Relaxed surfaces of Sb2AsS2 (C2/m)

Miller indices refer to the conventional cell with roughly a = 11.2 Å, b = 4.0 Å, c = 12.9 Å, beta = 117.0°. A slab's termination, or an adsorbate's site, needn't be the most stable one. Unless it was free, the lattice is the bulk crystal's, which may come from another functional.

A (20-1) slab (6 As, 12 S and 12 Sb atoms), relaxed in r2SCAN:
30
Lattice="3.957 0 0 1.9785 11.6239 0 0 0 28.2985" pbc="T T F"
Sb 3.957 3.862 7.198
S 1.979 0.843 7.37
As 1.979 5.683 7.394
Sb 1.979 10.474 7.422
S 3.957 8.622 7.686
S 3.957 3.068 9.527
Sb 1.979 1.199 9.772
As 1.979 6.028 9.805
S 1.979 10.831 9.823
Sb 3.957 7.844 10.049
Sb 1.979 3.964 12.681
S 3.957 0.934 12.91
As 3.957 5.776 12.94
Sb 3.957 10.547 12.985
S 1.979 8.696 13.25
S 1.979 3.18 15.048
Sb 3.957 1.329 15.313
As 3.957 6.1 15.358
S 3.957 10.942 15.389
Sb 1.979 7.912 15.618
Sb 3.957 4.032 18.25
S 1.979 1.045 18.475
As 1.979 5.848 18.494
Sb 1.979 10.677 18.526
S 3.957 8.808 18.771
S 3.957 3.254 20.612
Sb 1.979 1.402 20.877
As 1.979 6.193 20.904
S 1.979 11.032 20.929
Sb 3.957 8.014 21.101
